Relaxed crystal structures

CdNiO3 (R-3), relaxed in r2SCAN:
{"group": "R-3", "cell": {"a": 5.043, "c": 14.785}, "sites": [["Cd", "6c", 0, 0, 0.3662], ["Ni", "6c", 0, 0, 0.1626], ["O", "18f", 0.3224, 0.0483, 0.2369]]}

MgNiO3 (R-3), no spin, relaxed in r2SCAN:
{"group": "R-3", "cell": {"a": 4.879, "c": 13.516}, "sites": [["Mg", "6c", 0, 0, 0.3608], ["Ni", "6c", 0, 0, 0.1603], ["O", "18f", 0.3153, 0.0264, 0.2436]]}
